Relaxed structures from a DFT study of one impact of a neutral 50 eV Ar atom on bare monoclinic HfO2(-111); incident along the normal, on a line that passes 0.80 Å from O 1.2 Å below the top and 1.59 Å from Hf 1.2 Å below the top

They can include metastable forms, forms that only their symmetry keeps from distorting, and reference structures, such as a clean host or a free molecule. Many lattices were held, and may come from another functional. Learned potentials proposed many of the starting structures, and made any amorphous part.

A slab after an impact (1 Ar, 48 Hf and 96 O atoms), relaxed in r2SCAN with the first 27 atoms held:
145
Lattice="11.8704 0 0 -4.9449 11.0328 0 0 0 26" pbc="T T F"
O 7.925 3.174 2
O 2.319 6.852 2
O -3.286 10.529 2
O 10.59 0.416 2.448
O 4.985 4.093 2.448
O -0.62 7.771 2.448
O 4.385 0.5 2.553
O -1.22 4.177 2.553
O 5.045 7.855 2.553
O 8.164 0.628 2.949
Hf 9.442 2.306 2.904
O 2.559 4.306 2.949
Hf 3.837 5.984 2.904
O -3.046 7.983 2.949
Hf -1.768 9.662 2.904
O 1.771 1.988 3.136
O 8.036 5.665 3.136
O 2.431 9.343 3.136
Hf 3.791 2.556 3.16
Hf -1.815 6.234 3.16
Hf 4.451 9.911 3.16
Hf 6.25 0.095 3.445
Hf 0.579 0.316 3.425
Hf 0.645 3.773 3.445
Hf 6.844 3.994 3.425
Hf 6.911 7.45 3.445
Hf 1.239 7.671 3.425
O 5.833 2.098 3.945
O 0.221 5.778 3.94
O 6.491 9.447 3.941
O 0.087 9.554 4.14
O -0.571 2.211 4.157
O 5.695 5.884 4.188
O 8.524 3.071 4.504
O 2.922 6.718 4.509
O -2.701 10.399 4.489
O 3.739 2.947 5.106
O -1.873 6.583 5.142
O 4.39 10.25 5.129
O 6.647 0.159 5.502
O 1.025 3.865 5.498
O 7.313 7.519 5.52
O 0.234 0.27 5.716
O 6.5 3.945 5.749
O 0.906 7.636 5.711
Hf -0.128 5.71 6.047
O 4.213 0.406 6.131
Hf 5.498 2.024 6.057
Hf 6.141 9.38 6.052
O -1.39 4.104 6.238
O 4.892 7.753 6.226
Hf -0.285 2.257 6.28
Hf 6.017 5.917 6.339
Hf 0.377 9.599 6.26
Hf 8.518 3.503 6.522
Hf 2.947 7.186 6.49
Hf -2.673 10.868 6.461
O 9.67 1.665 6.561
O -1.556 9.03 6.606
Hf 2.768 3.786 6.724
O 4.075 5.352 6.696
Hf 8.385 0.112 6.774
Hf -2.837 7.436 6.8
O 1.759 1.841 7.039
O 8.061 5.497 7.119
O 2.457 9.181 7.066
O 7.248 1.912 7.289
O 1.621 5.643 7.287
O -3.972 9.294 7.287
O 4.343 2.738 7.564
O 5.106 10.157 7.633
O -1.094 6.553 7.657
O -0.217 2.741 8.333
O 0.467 10.06 8.289
O 6.098 6.441 8.384
O -2.302 10.982 8.622
O 8.919 3.581 8.689
O 3.28 7.311 8.697
O 8.107 0.068 8.917
O 2.431 3.733 8.876
O 6.322 3.862 8.939
O -3.116 7.407 8.923
O 0.15 0.206 9.15
Hf 1.457 1.757 9.18
Hf 2.16 9.139 9.191
Hf 7.666 5.293 9.366
Hf -3.607 9.467 9.412
Hf 4.471 3.318 9.537
Hf 1.974 5.744 9.459
O 0.869 7.566 9.464
O 5.591 1.504 9.616
Hf 7.535 2.091 9.597
Hf -1.075 6.973 9.639
Hf 5.191 10.664 9.637
O 0.037 5.151 9.799
O 6.352 8.829 9.815
Hf -0.544 10.914 9.81
Hf -1.233 3.515 9.89
Hf 5.044 7.207 9.897
O 3.97 5.305 10.2
O -1.504 8.995 10.233
O 9.638 1.614 10.334
O 3.199 1.704 10.404
O -2.316 5.444 10.514
O 3.924 9.085 10.457
O 0.559 2.59 10.845
O 1.205 10.006 10.776
O 6.616 6.172 10.934
O 7.641 3.671 11.013
O -3.472 10.406 11.275
O 1.97 6.145 11.491
O 7.329 1.27 11.616
O 4.777 3.353 11.637
Ar 8.352 7.83 11.593
O 5.583 10.666 11.775
O -1.471 3.424 12.017
O -0.729 10.941 11.959
O -0.871 7.119 12.069
O 4.626 7.108 12.078
Hf 9.367 1.482 12.507
Hf 3.627 1.833 12.466
Hf 3.657 5.224 12.451
Hf 4.398 9.143 12.54
Hf -1.497 9.167 12.497
Hf -1.823 5.338 12.566
Hf 6.659 3.082 12.701
Hf 1.47 10.595 12.669
Hf 0.522 2.986 12.808
O 2.502 3.596 12.799
O 2.434 8.661 12.786
Hf 6.543 6.6 12.943
Hf -4.398 10.674 12.963
Hf 1.201 7.048 13.08
O 1.803 1.28 13.214
O 5.446 1.527 13.44
O 5.613 4.937 13.431
O 0.001 5.005 13.424
O 8.358 5.877 13.42
O 6.226 8.648 13.417
O 3.484 10.826 13.366
O 11.217 1.409 13.494
O 8.334 2.737 13.647
O 0.168 9.05 13.565
O -2.915 9.553 13.767
O 2.69 6.142 13.952
